Relaxed surfaces of HfTi2Al (I4/mmm)

Miller indices refer to the conventional cell with roughly a = 4.1 Å, c = 8.5 Å. A slab's termination, or an adsorbate's site, needn't be the most stable one. Unless it was free, the lattice is the bulk crystal's, which may come from another functional.

A (001) slab (3 Al, 3 Hf and 6 Ti atoms), relaxed in r2SCAN with the first 4 atoms held:
12
Lattice="4.0552 0 0 0 4.0552 0 0 0 25.9049" pbc="T T F"
Ti 2.028 0 11.862
Ti 0 2.028 11.862
Al 0 0 14.043
Hf 2.028 2.028 14.043
Ti 2.028 0 7.643
Ti 0 2.028 7.643
Hf 0 0 9.667
Al 2.028 2.028 9.67
Ti 2.028 0 16.301
Ti 0 2.028 16.301
Al 2.028 2.028 18.217
Hf 0 0 18.41

A (112) slab (5 Al, 5 Hf and 10 Ti atoms), relaxed in r2SCAN:
20
Lattice="5.2201 0 0 0 5.735 0 0 0 24.5844" pbc="T T F"
Al 1.685 0 7.502
Hf 1.542 2.867 7.468
Ti 4.167 1.506 7.648
Ti 4.167 4.228 7.648
Hf 5.201 0 9.854
Ti 2.612 1.469 9.902
Al 0.027 2.867 9.893
Ti 2.612 4.266 9.902
Al 3.645 0 12.292
Ti 1.035 1.43 12.292
Hf 3.645 2.867 12.292
Ti 1.035 4.304 12.292
Hf 2.089 0 14.731
Ti 4.678 1.469 14.683
Al 2.042 2.867 14.691
Ti 4.678 4.266 14.683
Ti 3.122 1.506 16.936
Ti 3.122 4.228 16.936
Al 0.384 0 17.082
Hf 0.527 2.867 17.117

A (100) slab (6 Al, 6 Hf and 12 Ti atoms), relaxed in r2SCAN:
24
Lattice="4.0552 0 0 0 8.7239 0 0 0 25.1381" pbc="T T F"
Hf 0 0 7.515
Al 0 4.362 7.536
Ti 2.028 2.248 7.624
Ti 2.028 6.476 7.624
Al 2.028 0 9.47
Ti 0 2.109 9.515
Hf 2.028 4.362 9.511
Ti 0 6.614 9.515
Al 0 4.362 11.549
Hf 0 0 11.575
Ti 2.028 2.14 11.568
Ti 2.028 6.584 11.568
Al 2.028 0 13.589
Ti 0 2.222 13.57
Hf 2.028 4.362 13.563
Ti 0 6.502 13.57
Hf 0 0 15.627
Ti 2.028 2.253 15.623
Ti 2.028 6.471 15.623
Al 0 4.362 15.668
Ti 0 2.114 17.514
Ti 0 6.61 17.514
Al 2.028 0 17.603
Hf 2.028 4.362 17.623

A (114) slab (6 Al, 6 Hf and 12 Ti atoms), relaxed in r2SCAN with the first 8 atoms held:
24
Lattice="5.735 0 0 2.8675 7.2053 0 0 0 24.5476" pbc="T T F"
Al 2.867 5.281 10.972
Hf 5.735 5.281 10.972
Ti 1.434 0.537 11.84
Ti 4.301 0.537 11.84
Hf 2.867 2.999 12.708
Al 5.735 2.999 12.708
Ti 4.301 5.46 13.576
Ti 7.169 5.46 13.576
Hf 2.867 2.642 7.563
Al 5.735 2.908 7.716
Ti 4.199 5.064 8.488
Ti 7.271 5.064 8.488
Hf 5.735 0.365 9.211
Al 2.867 0.388 9.274
Ti 1.484 2.799 10.099
Ti 4.251 2.799 10.099
Al 2.867 0.68 14.414
Hf 5.735 0.73 14.423
Ti 1.436 3.147 15.207
Ti 4.299 3.147 15.207
Al 2.867 5.559 16.184
Hf 5.735 5.67 16.204
Ti 1.479 0.819 16.795
Ti 4.256 0.819 16.795
